Computed properties of AgInGa4TeS3Se4 (Cm)

AgInGa4TeS3Se4 was built from AgIn5S4Se4 (P-42m; itself a constructed crystal) by replacing 80% of the In by Ga in an ordered pattern, then replacing 25% of the S by Te in an ordered pattern.

How was it computed?
Our DFT code relaxed the cell in HSE06, with our DFT code's soft PAW datasets, plane waves to 420 eV, Gaussian smearing of 0.02 eV, and energies, forces and stresses corrected to twice the k-points along each axis by r2SCAN's change. That geometry also served for G0W0@r2SCAN (VASP).

Computing times, on virtual CPUs of a shared AMD EPYC server
Method | k-points | One run
HSE06 (our DFT code) | 4×4×2 | 3.5 min on 2 CPUs
r2SCAN (our DFT code) | 5×5×2 | 2 min on 1 CPU
r2SCAN+D4 (our DFT code) | 5×5×2 | 74 s on 1 CPU
mTASK (VASP) | 5×5×2 | not given
B3LYP (VASP) | 3×3×1 | not given
G0W0@r2SCAN (VASP) | 3×3×1 | not given
evGW0@r2SCAN (VASP) | 2×2×1 | not given
One run is the wall time to compute the 14-atom cell from scratch, at fixed geometry with those k-points, plus any analysis of its bands, orbitals and charges, which differs between methods. Semilocal runs correct the energies, forces and stresses of HSE06 (our DFT code) for a coarse k-mesh, and a single run's time leaves them out.

The G0W0@r2SCAN k-mesh misses a band edge, which was reached by a step of 0.13 eV along the r2SCAN bands. Spin-orbit coupling is left out of the properties listed below, though the crystal holds Te. The formation energy's elemental references include the S8 molecule. The HSE06 k-mesh is coarse, which can put its gap about 0.05 eV off.

Where are the atoms?
The crystal is monoclinic (Cm). Its primitive cell in extended XYZ format, in Å:
14
Lattice="3.8404 -0.0421 3.8968 3.8404 -0.0421 -3.8968 -0.1256 12.0212 0" pbc="T T T"
Te 1.456 7.258 0
S 3.914 4.444 -2.038
S 5.731 7.526 0
S 3.914 4.444 2.038
Se 2.089 1.677 0
Se 3.663 10.365 -1.79
Se 5.682 1.642 0
Se 3.663 10.365 1.79
Ag -0.092 12.016 0
In 3.852 5.885 0
Ga 1.979 3.055 -1.948
Ga 5.576 8.94 -1.886
Ga 5.576 8.94 1.886
Ga 1.979 3.055 1.948

What is known of its stability?
At 0 K, HSE06 finds no imaginary vibration at the zone centre.

What does the calculation predict?
Band gap (eV): HSE06 gives 1.35, G0W0@r2SCAN gives 1.57
Formation energy (eV/atom): HSE06 gives −0.629
Volume per atom (Å³): HSE06 gives 25.70

In HSE06 the gap is indirect. The self-consistent evGW0@r2SCAN in the program VASP gives a band gap of 1.58 eV. PBEsol in our DFT code disagrees on the band gap, giving 0.37 eV. r2SCAN in our DFT code disagrees on the band gap, giving 0.81 eV.